Relaxed surfaces of LaPd (Cmcm)

Miller indices refer to the conventional cell with roughly a = 4.0 Å, b = 11.0 Å, c = 4.7 Å. A slab's termination, or an adsorbate's site, needn't be the most stable one. Unless it was free, the lattice is the bulk crystal's, which may come from another functional.

A (010) slab (4 La and 4 Pd atoms), relaxed in RPBE:
8
Lattice="4.0225 0 0 0 4.7289 0 0 0 24.3117" pbc="T T F"
La 0 1.182 7.882
Pd 2.011 3.547 8.442
Pd 2.011 1.182 10.29
La 0 3.547 10.857
La 2.011 1.182 13.455
Pd 0 3.547 14.021
Pd 0 1.182 15.87
La 2.011 3.547 16.43

A (010) slab with N added as an adsorbate (8 La, 1 N and 8 Pd atoms), relaxed in RPBE with the first 8 atoms held:
17
Lattice="4.0225 4.7289 0 -4.0225 4.7289 0 0 0 24.3117" pbc="T T F"
La 0 1.182 6.632
La 0 5.911 6.632
Pd -2.011 3.547 7.192
Pd 2.011 3.547 7.192
Pd -2.011 5.911 9.04
Pd 2.011 5.911 9.04
La 0 3.547 9.607
La 0 8.276 9.607
La -2.011 5.911 12.21
La 2.011 5.911 12.366
Pd 0 3.547 12.78
Pd 0 8.276 12.78
Pd 0.403 1.182 14.669
Pd -0.403 5.911 14.669
N 2.011 5.911 14.761
La -2.011 3.343 15.379
La 2.011 3.75 15.379

A (010) slab with N added as an adsorbate (8 La, 1 N and 8 Pd atoms), relaxed in RPBE with the first 8 atoms held:
17
Lattice="4.0225 4.7289 0 -4.0225 4.7289 0 0 0 24.3117" pbc="T T F"
La 0 1.182 6.632
La 0 5.911 6.632
Pd -2.011 3.547 7.192
Pd 2.011 3.547 7.192
Pd -2.011 5.911 9.04
Pd 2.011 5.911 9.04
La 0 3.547 9.607
La 0 8.276 9.607
La -2.036 5.911 12.199
La 2.002 5.911 12.366
Pd -0.004 3.583 12.789
Pd -0.004 8.239 12.789
Pd 0.439 1.182 14.694
Pd -0.584 5.911 14.7
N 2.299 5.911 14.763
La -2.113 3.306 15.393
La 1.91 3.787 15.393

A (010) slab (8 La and 8 Pd atoms), relaxed in RPBE with the first 8 atoms held:
16
Lattice="4.0225 4.7289 0 -4.0225 4.7289 0 0 0 24.3117" pbc="T T F"
La 0 1.182 6.632
La 0 5.911 6.632
Pd -2.011 3.547 7.192
Pd 2.011 3.547 7.192
Pd -2.011 5.911 9.04
Pd 2.011 5.911 9.04
La 0 3.547 9.607
La 0 8.276 9.607
La -2.007 5.911 12.223
La 2.007 5.911 12.224
Pd -0.002 3.545 12.787
Pd -0.002 8.278 12.787
Pd -0.013 1.182 14.631
Pd 0.001 5.911 14.63
La -2.018 3.548 15.201
La 2.005 3.546 15.201
